Relaxed surfaces of Ru3Pr4B8Rh12Hg9 (P-62m)

Miller indices refer to the conventional cell with roughly a = 5.6 Å, c = 21.7 Å. A slab's termination, or an adsorbate's site, needn't be the most stable one. Unless it was free, the lattice is the bulk crystal's, which may come from another functional.

A (0001) slab (8 B, 9 Hg, 4 Pr, 12 Rh and 3 Ru atoms), relaxed in r2SCAN with the first 21 atoms held:
36
Lattice="5.6189 0 0 -2.8094 4.8661 0 0 0 34.4511" pbc="T T F"
Rh 2.809 0 12.726
Rh -1.405 2.433 12.726
Rh 1.405 2.433 12.726
Pr 0 0 13.704
B 2.809 1.622 14.043
B 0 3.244 14.043
Rh 2.809 0 15.566
Rh -1.405 2.433 15.566
Rh 1.405 2.433 15.566
Pr 0 0 16.959
B 2.809 1.622 17.065
B 0 3.244 17.065
Ru 2.811 0 18.514
Ru -1.406 2.435 18.514
Ru 1.404 2.432 18.514
B 2.809 1.622 19.964
B 0 3.244 19.964
Pr 0 0 20.07
Rh 2.809 0 21.463
Rh -1.405 2.433 21.463
Rh 1.405 2.433 21.463
Hg 1.85 0 7.61
Hg -0.925 1.603 7.61
Hg 1.884 3.264 7.61
Hg 2.809 1.622 10.352
Hg 0 3.244 10.352
Hg 0 0 10.5
B 2.809 1.622 22.978
B 0 3.244 22.978
Pr 0 0 23.377
Rh 2.809 0 24.292
Rh -1.404 2.433 24.292
Rh 1.405 2.434 24.292
Hg 0 0 26.728
Hg 2.809 1.622 26.65
Hg 0 3.244 26.65

A (10-11) slab (24 B, 27 Hg, 12 Pr, 36 Rh and 9 Ru atoms), relaxed in r2SCAN with the first 40 atoms held:
108
Lattice="5.6189 0 0 2.8094 22.0135 0 0 0 29.5761" pbc="T T F"
Pr 5.619 19.421 12.182
Hg 2.809 12.624 12.305
Ru 2.811 20.938 12.526
Hg 5.619 7.238 12.747
Pr 2.809 0.441 12.869
B 2.809 16.219 13.119
Rh 5.619 1.8 13.177
Hg 1.886 9.747 13.339
Pr 2.809 3.616 13.589
Rh 4.214 14.755 13.619
Rh 7.024 14.755 13.619
Rh 5.619 4.57 13.805
B 2.809 19.165 13.787
Hg 5.619 12.266 13.887
Rh 4.214 17.525 14.247
Rh 7.024 17.525 14.247
Hg 2.809 6.702 14.289
B 2.809 21.993 14.428
B 5.619 15.86 14.701
Hg 4.656 9.393 14.899
Ru 4.213 20.4 14.9
Ru 7.023 20.4 14.897
B 5.619 2.926 15.096
B 5.619 18.807 15.369
Rh 1.405 1.262 15.55
Hg 2.809 12.085 15.509
Rh 4.214 1.262 15.551
Hg 5.619 6.521 15.911
Rh 5.619 14.217 15.992
B 5.619 21.635 16.01
Rh 1.405 4.032 16.178
Rh 4.214 4.032 16.178
Pr 2.809 15.17 16.208
Hg 1.886 9.04 16.459
Rh 5.619 16.987 16.62
B 2.809 2.568 16.678
Pr 2.809 18.346 16.928
Hg 5.619 11.549 17.05
Ru 5.621 19.862 17.271
Hg 2.809 6.162 17.493
Ru 2.805 0.026 7.922
Hg 4.057 7.791 7.926
Pr 5.616 0.953 8.288
Hg 4.323 10.799 8.269
Hg 5.576 13.644 8.313
Rh 2.799 2.877 8.504
Hg 1.174 7.947 8.749
Rh 4.161 15.985 8.83
Rh 7.035 15.972 8.839
B 5.606 17.338 8.756
Pr 5.594 4.622 8.986
Rh 2.743 5.703 9.093
B 5.612 20.302 9.126
Hg 2.766 13.42 9.208
Rh 4.215 18.72 9.495
Rh 7.008 18.713 9.497
B 2.806 1.108 9.611
Hg 1.466 10.769 9.838
B 2.795 17.034 9.933
Ru 4.206 21.463 10.204
Ru 7.021 21.46 10.205
B 2.8 4.013 10.26
B 2.804 19.914 10.65
Rh 1.392 2.342 10.825
Rh 4.22 2.34 10.824
Hg 2.957 7.65 11.193
Rh 2.807 15.335 11.243
B 5.613 0.715 11.296
Rh 1.406 5.118 11.44
Rh 4.193 5.11 11.433
Pr 5.613 16.091 11.402
Hg 4.602 10.247 11.508
B 5.618 3.655 11.924
Rh 2.808 18.071 11.874
Pr 2.808 21.464 17.538
Rh 2.807 0.733 17.907
B 5.619 15.129 17.861
Hg 4.597 8.53 18.296
Pr 5.61 2.742 18.415
Rh 4.199 13.681 18.377
Rh 7.025 13.675 18.367
Rh 2.804 3.489 18.544
Hg 2.942 11.124 18.544
B 5.615 18.058 18.489
Rh 4.226 16.463 18.964
Rh 7.006 16.463 18.963
B 5.613 20.897 19.189
B 2.806 14.74 19.568
Ru 4.171 19.316 19.621
Ru 7.056 19.314 19.624
B 2.796 1.829 19.825
Hg 1.457 7.984 19.946
B 2.806 17.656 20.129
Rh 1.396 0.132 20.26
Rh 4.208 0.126 20.262
B 2.803 20.67 20.361
Hg 2.77 5.379 20.608
Rh 2.743 12.986 20.657
Pr 5.605 14.109 20.831
Rh 1.417 2.837 20.97
Rh 4.16 2.824 20.978
Hg 6.743 10.786 21.007
B 5.606 1.489 21.091
Rh 2.798 15.911 21.233
Pr 5.612 17.777 21.408
Hg 5.579 5.161 21.502
Hg 4.31 7.98 21.54
Hg 4.011 10.95 21.93

A (0001) slab (16 B, 18 Hg, 8 Pr, 24 Rh and 6 Ru atoms), relaxed in r2SCAN with the first 54 atoms held:
72
Lattice="5.6189 0 0 0 9.7322 0 0 0 37.029" pbc="T T F"
Rh 2.809 0 12.726
Rh 1.405 2.433 12.726
Rh 4.214 2.433 12.726
Rh 0 4.866 12.726
Rh 1.405 7.299 12.726
Rh 4.214 7.299 12.726
Pr 0 0 13.704
Pr 2.809 4.866 13.704
B 2.809 1.622 14.043
B 0 3.244 14.043
B 0 6.488 14.043
B 2.809 8.11 14.043
Rh 2.809 0 15.566
Rh 1.405 2.433 15.566
Rh 4.214 2.433 15.566
Rh 0 4.866 15.566
Rh 1.405 7.299 15.566
Rh 4.214 7.299 15.566
Pr 0 0 16.959
Pr 2.809 4.866 16.959
B 2.809 1.622 17.065
B 0 3.244 17.065
B 0 6.488 17.065
B 2.809 8.11 17.065
Ru 2.811 0 18.514
Ru 1.404 2.432 18.514
Ru 4.213 2.435 18.514
Ru 0.002 4.866 18.514
Ru 1.404 7.301 18.514
Ru 4.213 7.298 18.514
B 2.809 1.622 19.964
B 0 3.244 19.964
B 0 6.488 19.964
B 2.809 8.11 19.964
Pr 0 0 20.07
Pr 2.809 4.866 20.07
Rh 2.809 0 21.463
Rh 1.405 2.433 21.463
Rh 4.214 2.433 21.463
Rh 0 4.866 21.463
Rh 1.405 7.299 21.463
Rh 4.214 7.299 21.463
B 2.809 1.622 22.986
B 0 3.244 22.986
B 0 6.488 22.986
B 2.809 8.11 22.986
Pr 0 0 23.325
Pr 2.809 4.866 23.325
Rh 2.809 0 24.303
Rh 1.405 2.433 24.303
Rh 4.214 2.433 24.303
Rh 0 4.866 24.303
Rh 1.405 7.299 24.303
Rh 4.214 7.299 24.303
Hg 4.931 4.866 7.812
Hg 2.197 3.244 7.861
Hg 2.197 6.488 7.861
Hg 0.008 0 10.259
Hg 2.818 1.581 10.344
Hg 2.818 8.151 10.344
Hg 5.608 3.188 10.367
Hg 5.608 6.544 10.367
Hg 2.807 4.866 10.613
Hg 5.616 0 26.416
Hg 2.799 1.678 26.662
Hg 0.009 3.285 26.685
Hg 0.009 6.447 26.685
Hg 2.799 8.055 26.662
Hg 2.817 4.866 26.77
Hg 2.122 0 29.217
Hg 5.006 1.622 29.168
Hg 5.006 8.111 29.168

A (10-10) slab (24 B, 27 Hg, 12 Pr, 36 Rh and 9 Ru atoms), relaxed in r2SCAN with the first 36 atoms held:
108
Lattice="5.6189 0 0 0 21.469 0 0 0 28.5587" pbc="T T F"
Ru 0.002 0 12.646
Pr 2.809 1.555 12.646
Rh 0 2.948 12.646
Pr 2.809 4.811 12.646
Rh 0 5.789 12.646
Hg 2.809 7.975 12.646
Hg 4.656 10.734 12.646
Hg 2.809 13.494 12.646
Rh 0 15.68 12.646
Pr 2.809 16.658 12.646
Rh 0 18.521 12.646
Pr 2.809 19.914 12.646
Hg 1.886 10.734 14.246
B 0 1.45 14.268
B 0 4.471 14.268
Hg 0 8.157 14.268
Hg 0 13.312 14.268
B 0 16.998 14.268
B 0 20.019 14.268
Ru 1.404 0 15.081
Ru 4.213 0 15.078
Rh 1.405 2.948 15.079
Rh 4.214 2.948 15.079
Rh 1.405 5.789 15.079
Rh 4.214 5.789 15.079
Rh 1.405 15.68 15.079
Rh 4.214 15.68 15.079
Rh 1.405 18.521 15.079
Rh 4.214 18.521 15.079
B 2.809 1.45 15.89
B 2.809 4.471 15.89
Hg 2.809 8.157 15.89
Hg 4.695 10.734 15.913
Hg 2.809 13.312 15.89
B 2.809 16.998 15.89
B 2.809 20.019 15.89
Hg 1.733 7.893 6.431
Hg 1.733 13.576 6.431
Hg 1.056 10.734 6.848
Ru 2.813 0 7.796
Rh 2.777 5.788 7.796
Rh 2.777 15.681 7.796
Rh 2.817 3.013 7.858
Pr 5.585 5.237 7.902
Pr 5.585 16.232 7.902
Rh 2.817 18.456 7.858
Pr 0.002 1.645 8.058
Pr 0.002 19.824 8.058
Hg 4.409 10.734 8.846
B 2.812 1.454 9.243
B 2.812 20.015 9.243
Hg 2.913 8.185 9.314
Hg 2.913 13.284 9.314
B 2.811 4.464 9.371
B 2.811 17.005 9.371
Ru 1.423 0 10.212
Ru 4.197 0 10.213
Rh 1.411 5.82 10.249
Rh 4.195 5.82 10.249
Rh 1.411 15.649 10.249
Rh 4.195 15.649 10.249
Rh 1.404 2.979 10.25
Rh 4.215 2.978 10.255
Rh 1.404 18.49 10.25
Rh 4.215 18.491 10.255
Hg 1.593 10.734 10.527
Hg 0.022 8.194 10.873
Hg 0.022 13.275 10.873
B 0.001 1.435 11.035
B 0.001 4.479 11.019
B 0.001 16.99 11.019
B 0.001 20.034 11.035
Ru 2.813 0 17.489
Pr 0.004 1.573 17.462
Rh 2.814 2.96 17.485
Pr 0.007 4.887 17.542
Rh 2.817 5.797 17.521
Rh 2.817 15.672 17.521
Pr 0.007 16.582 17.542
Rh 2.814 18.509 17.485
Pr 0.004 19.896 17.462
Hg 5.595 8.136 17.562
Hg 5.595 13.333 17.562
Hg 1.741 10.734 17.669
B 2.818 1.445 19.125
B 2.827 4.452 19.14
B 2.827 17.017 19.14
B 2.818 20.024 19.125
Hg 2.836 8.056 19.317
Hg 2.836 13.413 19.317
Hg 3.997 10.734 19.808
Ru 1.421 0 19.911
Ru 4.217 0 19.908
Rh 1.415 2.883 19.914
Rh 4.223 2.884 19.911
Rh 1.415 18.586 19.914
Rh 4.223 18.585 19.911
Rh 1.443 5.675 20.023
Rh 4.212 5.675 20.038
Rh 1.443 15.794 20.023
Rh 4.212 15.794 20.038
B 0.01 1.437 20.31
B 0.01 20.032 20.31
B 0.015 4.373 20.412
B 0.015 17.096 20.412
Hg 0.042 7.951 20.823
Hg 0.042 13.518 20.823
Hg 1.121 10.734 21.162

A (20-21) slab (40 B, 45 Hg, 20 Pr, 60 Rh and 15 Ru atoms), relaxed in r2SCAN with the first 62 atoms held:
180
Lattice="5.6189 0 0 2.8094 43.2128 0 0 0 27.5088" pbc="T T F"
Hg 5.619 7.374 11.62
Pr 2.809 22.33 11.682
Rh 1.405 2.107 11.839
Rh 4.214 2.107 11.839
Rh 5.619 23.714 11.839
B 5.619 37.857 11.809
Hg 1.886 9.938 11.888
Pr 2.809 25.565 12.049
B 5.619 40.859 12.15
Rh 1.405 4.93 12.159
Rh 4.214 4.93 12.159
Hg 5.619 12.497 12.2
Rh 5.619 26.536 12.159
Hg 2.809 28.708 12.405
B 2.809 0.527 12.476
B 5.619 16.159 12.615
Hg 4.656 31.451 12.716
B 2.809 3.53 12.816
B 5.619 19.161 12.955
Hg 2.809 34.193 13.027
Hg 2.809 7.191 13.231
Rh 1.405 14.759 13.272
Rh 4.214 14.759 13.273
B 5.619 22.042 13.282
Rh 5.619 36.365 13.273
Pr 2.809 37.337 13.383
Hg 4.695 9.75 13.544
Rh 1.405 17.581 13.592
Rh 4.214 17.581 13.593
B 5.619 25.045 13.622
Rh 5.619 39.187 13.593
Pr 2.809 40.572 13.749
Hg 2.809 12.314 13.812
Ru 1.404 20.51 13.926
Ru 4.213 20.511 13.923
Ru 5.621 42.117 13.925
Hg 5.619 28.707 14.037
Pr 5.619 0.449 14.1
B 2.809 15.976 14.227
Rh 2.809 1.833 14.257
Rh 4.214 23.44 14.257
Rh 7.024 23.44 14.256
Hg 7.505 31.271 14.305
Pr 5.619 3.684 14.466
Rh 2.809 4.656 14.576
B 2.809 18.979 14.567
Rh 4.214 26.262 14.577
Rh 7.024 26.262 14.576
Hg 5.619 33.829 14.618
Hg 5.619 6.828 14.823
B 2.809 21.86 14.894
B 5.619 37.491 15.033
Hg 1.847 9.57 15.133
B 2.809 24.862 15.234
Hg 5.619 12.313 15.444
B 5.619 40.494 15.373
Hg 2.809 28.524 15.649
B 2.809 0.162 15.7
Rh 2.809 14.485 15.69
Rh 4.214 36.091 15.69
Rh 7.024 36.091 15.69
Pr 5.619 15.456 15.8
Hg 6.773 34.618 7.708
Hg 7.323 31.679 7.875
Hg 2.806 13.052 8.131
B 2.808 16.734 8.128
B 5.6 3.958 8.267
Rh 1.358 15.416 8.379
Rh 4.241 15.4 8.395
Rh 2.733 36.878 8.459
Hg 1.656 10.383 8.552
B 2.809 19.649 8.557
Hg 1.305 7.53 8.691
Pr 5.545 37.535 8.653
Rh 1.41 18.169 8.807
Rh 4.209 18.162 8.805
Rh 2.805 39.629 8.836
B 2.807 22.514 8.862
Hg 2.766 29.014 8.904
Hg 4.06 7.524 8.958
Hg 5.608 12.925 9.024
Ru 1.395 21.039 9.105
Ru 4.217 21.038 9.112
B 2.805 25.459 9.141
Hg 3.825 34.387 9.102
Ru 2.819 42.663 9.106
Pr 5.629 40.974 9.178
Hg 4.605 31.577 9.345
B 5.616 16.547 9.405
Rh 4.214 23.917 9.422
Rh 7.021 23.914 9.424
Pr 2.811 0.984 9.497
Rh 5.612 2.5 9.488
Rh 5.6 5.307 9.622
Pr 2.787 4.418 9.713
B 5.618 19.515 9.732
Rh 4.219 26.715 9.682
Rh 7 26.71 9.674
Hg 4.413 10.327 10.105
B 5.619 22.388 10.053
B 2.813 38.005 10.157
B 5.613 25.388 10.388
B 2.809 41.042 10.377
Hg 5.603 29.022 10.582
B 5.622 0.686 10.753
Rh 5.622 15.033 10.871
Pr 2.809 15.821 10.914
Rh 4.196 36.575 10.895
Rh 7.016 36.611 10.9
Hg 7.497 31.647 11.101
B 5.617 3.742 11.184
Rh 5.619 17.838 11.207
Rh 4.205 39.417 11.22
Rh 7.025 39.424 11.216
Pr 2.81 19.186 11.383
Hg 5.804 34.155 11.357
Ru 5.621 20.778 11.519
Ru 4.202 42.372 11.513
Ru 7.04 42.376 11.509
B 2.813 3.174 16.043
Rh 2.81 17.315 15.981
Rh 4.211 38.897 15.979
Rh 7.026 38.896 15.977
Pr 5.619 18.725 16.122
Hg 2.964 33.577 16.136
Hg 4.629 30.975 16.183
Ru 2.81 20.247 16.336
Ru 4.197 41.848 16.34
Ru 7.036 41.847 16.344
Hg 2.699 6.847 16.534
Pr 5.615 21.846 16.464
Rh 1.406 1.6 16.641
Rh 4.218 1.596 16.635
Rh 2.809 23.195 16.605
B 2.808 37.278 16.742
Rh 1.4 4.42 16.955
Rh 4.239 4.423 16.962
Pr 5.613 25.182 16.962
Rh 2.806 25.997 16.978
Hg 2.846 11.996 17.202
B 2.81 40.274 17.151
Hg 4.107 9.355 17.497
B 2.82 15.638 17.456
B 2.81 43.194 17.461
B 5.62 2.986 17.713
B 2.814 18.63 17.791
Hg 7.153 30.492 17.794
Hg 5.405 6.704 18.063
Rh 1.43 14.303 18.148
Rh 2.751 35.658 18.055
Pr 5.586 36.507 18.101
Rh 4.207 14.303 18.166
B 2.811 21.556 18.161
Pr 5.629 40.001 18.31
Rh 1.406 17.097 18.392
Rh 4.221 17.098 18.39
Rh 2.812 38.562 18.358
B 2.803 24.487 18.463
Hg 6.769 33.365 18.542
Pr 2.798 0.014 18.683
Hg 5.68 11.926 18.69
B 5.627 15.556 18.711
Ru 1.411 19.972 18.729
Ru 2.808 41.583 18.738
Ru 4.205 19.967 18.75
Rh 4.212 22.849 18.947
Rh 7.022 22.851 18.943
Hg 2.788 28.009 18.936
Rh 5.613 1.365 19.028
B 5.621 18.507 18.97
Hg 1.362 9.19 19.066
Pr 2.87 3.471 19.179
B 5.617 21.414 19.269
Rh 5.691 4.171 19.373
Rh 4.226 25.58 19.371
Rh 6.985 25.589 19.362
Hg 4.35 30.714 19.524
Hg 4.006 33.683 19.48
Hg 5.602 27.952 19.967
Hg 1.595 6.278 20.501

A (11-20) slab (32 B, 36 Hg, 16 Pr, 48 Rh and 12 Ru atoms), relaxed in r2SCAN with the first 59 atoms held:
144
Lattice="9.7322 0 0 0 21.469 0 0 0 26.7978" pbc="T T F"
Ru 0 0 11.515
B 1.622 1.45 11.513
B 8.11 1.45 11.513
Pr 4.866 1.555 11.513
Rh 0 2.948 11.513
B 1.622 4.471 11.513
B 8.11 4.471 11.513
Pr 4.866 4.811 11.513
Rh 0 5.789 11.513
Hg 4.866 7.975 11.513
Hg 1.622 8.157 11.513
Hg 8.11 8.157 11.513
Hg 1.622 13.312 11.513
Hg 8.11 13.312 11.513
Hg 4.866 13.494 11.513
Rh 0 15.68 11.513
Pr 4.866 16.658 11.513
B 1.622 16.998 11.513
B 8.11 16.998 11.513
Rh 0 18.521 11.513
Pr 4.866 19.914 11.513
B 1.622 20.019 11.513
B 8.11 20.019 11.513
Ru 2.435 0 12.917
Ru 7.298 0 12.917
Rh 2.433 2.948 12.918
Rh 7.299 2.948 12.918
Rh 2.433 5.789 12.918
Rh 7.299 5.789 12.918
Rh 2.433 15.68 12.918
Rh 7.299 15.68 12.918
Rh 2.433 18.521 12.918
Rh 7.299 18.521 12.918
Hg 1.6 10.734 13.399
Hg 4.866 10.734 13.36
Hg 8.133 10.734 13.399
Ru 4.866 0 14.324
B 3.244 1.45 14.322
B 6.488 1.45 14.322
Pr 0 1.555 14.322
Rh 4.866 2.948 14.322
B 3.244 4.471 14.322
B 6.488 4.471 14.322
Pr 0 4.811 14.322
Rh 4.866 5.789 14.322
Hg 0 7.975 14.322
Hg 3.244 8.157 14.322
Hg 6.488 8.157 14.322
Hg 3.244 13.312 14.322
Hg 6.488 13.312 14.322
Hg 0 13.494 14.322
Rh 4.866 15.68 14.322
Pr 0 16.658 14.322
B 3.244 16.998 14.322
B 6.488 16.998 14.322
Rh 4.866 18.521 14.322
Pr 0 19.914 14.322
B 3.244 20.019 14.322
B 6.488 20.019 14.322
Hg 0.002 8.511 8.339
Hg 2.338 10.734 8.282
Hg 7.418 10.734 8.324
Hg 0.002 12.958 8.339
Rh 4.866 5.68 8.602
Hg 3.268 8.012 8.622
Hg 6.455 8.018 8.632
Hg 3.268 13.457 8.622
Hg 6.455 13.451 8.632
Rh 4.866 15.789 8.602
Ru 4.866 0 8.782
Rh 4.866 2.878 8.764
Rh 4.866 18.591 8.764
Pr 0 1.634 8.945
B 3.357 4.457 8.907
B 6.377 4.458 8.904
Pr 0 5.253 8.852
Pr 0 16.216 8.852
B 3.357 17.012 8.907
B 6.377 17.011 8.904
Pr 0 19.835 8.945
B 3.372 1.474 8.98
B 6.36 1.474 8.981
B 3.372 19.995 8.98
B 6.36 19.995 8.981
Ru 2.352 0 9.967
Ru 7.38 0 9.967
Rh 2.346 2.989 9.996
Rh 7.386 2.99 9.996
Rh 2.346 18.48 9.996
Rh 7.386 18.479 9.996
Rh 2.423 5.802 10.054
Rh 7.309 5.802 10.053
Rh 2.423 15.667 10.054
Rh 7.309 15.667 10.053
Hg 4.869 10.734 10.209
Hg 0.025 10.734 10.677
Ru 2.414 0 15.668
Ru 7.318 0 15.668
Rh 2.434 2.947 15.667
Rh 7.298 2.948 15.666
Rh 2.401 5.777 15.71
Rh 7.332 5.78 15.709
Rh 2.401 15.692 15.71
Rh 7.332 15.689 15.709
Rh 2.434 18.522 15.667
Rh 7.298 18.521 15.666
Hg 6.488 10.734 16.235
Hg 3.18 10.734 16.31
Pr 4.867 1.583 17.044
Hg 0.047 10.734 17.007
Pr 4.867 19.885 17.044
B 1.643 1.458 17.149
Rh 9.731 2.904 17.059
Pr 4.867 4.927 17.117
Pr 4.867 16.542 17.117
Rh 9.731 18.565 17.059
B 1.643 20.011 17.149
Ru -0.001 0 17.212
B 8.085 1.458 17.151
B 1.634 4.429 17.197
B 8.093 4.433 17.201
Rh 9.731 5.697 17.184
Hg 1.67 8.137 17.233
Hg 8.067 8.142 17.246
Hg 1.67 13.332 17.233
Hg 8.067 13.327 17.246
Rh 9.731 15.772 17.184
B 1.634 17.04 17.197
B 8.093 17.036 17.201
B 8.085 20.011 17.151
Rh 2.532 2.912 18.343
Rh 7.198 2.916 18.344
Rh 2.532 18.557 18.343
Rh 7.198 18.553 18.344
Ru 2.396 0 18.386
Ru 7.334 0 18.386
Rh 2.521 5.778 18.41
Rh 7.207 5.786 18.411
Rh 2.521 15.691 18.41
Rh 7.207 15.683 18.411
Hg 4.862 7.588 18.916
Hg 4.771 10.734 18.92
Hg 4.862 13.881 18.916
Hg 7.835 10.734 19.563
